Relaxed structures: Fm-3m K2Te(110) on Fm-3m LiH(100)

1 cell of K2Te(110) on 6 of LiH(100), with [1-10] along [011]; the film is strained by +4.1% and −1.8% in the plane and −0.6% along its normal. The learned potential PET-MAD placed the film on the substrate, for up to three pairs of terminations. DFT then relaxed up to 6 Å on each side of the interface, with the rest of the substrate held and the rest of the film rigid, and the same atoms of each slab alone.

The interface (54 H, 14 K, 54 Li and 7 Te atoms), relaxed in r2SCAN+rVV10:
129
Lattice="5.6441 0 0 0 8.4661 0 0 0 50.4" pbc="T T F"
H 1.411 1.412 7.348
H 4.234 1.412 7.348
H 1.411 4.234 7.348
H 4.234 4.234 7.348
H 1.411 7.056 7.348
H 4.234 7.056 7.348
Li 2.821 2.821 7.411
Li 5.643 2.821 7.411
Li 2.821 5.643 7.411
Li 5.643 5.643 7.411
Li 2.821 8.465 7.411
Li 5.643 8.465 7.411
H 0.001 0.001 9.335
H 2.823 0.001 9.335
Li 1.409 1.412 9.332
Li 4.231 1.412 9.332
H 0.001 2.823 9.335
H 2.823 2.823 9.335
Li 1.409 4.234 9.332
Li 4.231 4.234 9.332
H 0.001 5.645 9.335
H 2.823 5.645 9.335
Li 1.409 7.056 9.332
Li 4.231 7.056 9.332
Li 0 0 11.313
Li 2.822 0 11.313
H 1.411 1.411 11.313
H 4.233 1.411 11.313
Li 0 2.822 11.313
Li 2.822 2.822 11.313
H 1.411 4.233 11.313
H 4.233 4.233 11.313
Li 0 5.644 11.313
Li 2.822 5.644 11.313
H 1.411 7.055 11.313
H 4.233 7.055 11.313
H 0 0 13.309
H 2.822 0 13.309
Li 1.411 1.411 13.309
Li 4.233 1.411 13.309
H 0 2.822 13.309
H 2.822 2.822 13.309
Li 1.411 4.233 13.309
Li 4.233 4.233 13.309
H 0 5.644 13.309
H 2.822 5.644 13.309
Li 1.411 7.055 13.309
Li 4.233 7.055 13.309
Li 0 0 15.304
Li 2.822 0 15.304
H 1.411 1.411 15.304
H 4.233 1.411 15.304
Li 0 2.822 15.304
Li 2.822 2.822 15.304
H 1.411 4.233 15.304
H 4.233 4.233 15.304
Li 0 5.644 15.304
Li 2.822 5.644 15.304
H 1.411 7.055 15.304
H 4.233 7.055 15.304
H 0 0 17.3
H 2.822 0 17.3
Li 1.411 1.411 17.3
Li 4.233 1.411 17.3
H 0 2.822 17.3
H 2.822 2.822 17.3
Li 1.411 4.233 17.3
Li 4.233 4.233 17.3
H 0 5.644 17.3
H 2.822 5.644 17.3
Li 1.411 7.055 17.3
Li 4.233 7.055 17.3
Li 0.002 0.011 19.281
Li 2.82 0.011 19.281
H 1.411 1.408 19.283
H 4.233 1.408 19.277
Li 0.004 2.822 19.291
Li 2.817 2.822 19.291
H 1.411 4.236 19.284
H 4.233 4.236 19.279
Li 0.002 5.632 19.282
Li 2.82 5.632 19.282
H 1.411 7.054 19.282
H 4.233 7.054 19.285
Li 1.411 7.054 21.221
Li 4.233 7.054 21.237
Li 1.411 1.448 21.306
Li 4.232 1.45 21.272
H 0.014 2.822 21.262
H 2.807 2.822 21.261
Li 1.411 4.194 21.308
Li 4.232 4.193 21.279
H 0.021 5.66 21.268
H 2.801 5.66 21.269
H 0.021 8.448 21.264
H 2.801 8.448 21.265
H 4.233 1.355 23.121
H 4.233 4.287 23.136
Li 2.862 0.006 23.163
Li 5.604 0.006 23.159
Li 2.859 5.638 23.169
Li 5.607 5.639 23.166
H 4.233 7.056 23.266
H 1.409 1.372 23.401
H 1.409 4.267 23.409
Li 2.918 2.816 23.479
Li 5.545 2.816 23.47
H 1.41 7.057 23.476
K 1.394 0.716 26.172
K 1.394 4.818 26.192
Te 4.216 2.772 26.274
K 4.211 0.647 29.021
K 4.212 4.901 29.023
Te 1.389 7.007 28.952
K 1.386 0.657 31.834
Te 4.208 2.773 31.834
K 1.386 4.89 31.834
K 4.208 0.657 34.691
K 4.208 4.89 34.691
Te 1.386 7.006 34.691
K 1.386 0.657 37.548
Te 4.208 2.773 37.548
K 1.386 4.89 37.548
K 4.204 0.643 40.342
K 4.206 4.905 40.344
Te 1.38 7.007 40.467
Te 4.204 2.773 43.052
K 1.383 0.844 43.17
K 1.381 4.701 43.168

The strained slab of Fm-3m K2Te(110) alone (14 K and 7 Te atoms), relaxed in r2SCAN+rVV10:
21
Lattice="5.6441 0 0 0 8.4661 0 0 0 30.24" pbc="T T F"
K 1.376 0.838 6.64
K 1.375 4.694 6.648
Te 4.196 2.767 6.763
Te 1.37 7.002 9.346
K 4.195 0.638 9.471
K 4.197 4.902 9.468
K 1.378 0.654 12.263
Te 4.2 2.77 12.263
K 1.378 4.887 12.263
K 4.2 0.654 15.121
K 4.2 4.887 15.121
Te 1.378 7.003 15.121
K 1.378 0.654 17.978
Te 4.2 2.77 17.978
K 1.378 4.887 17.978
K 4.197 0.64 20.771
K 4.198 4.902 20.773
Te 1.372 7.004 20.896
Te 4.196 2.77 23.481
K 1.375 0.841 23.6
K 1.373 4.697 23.598
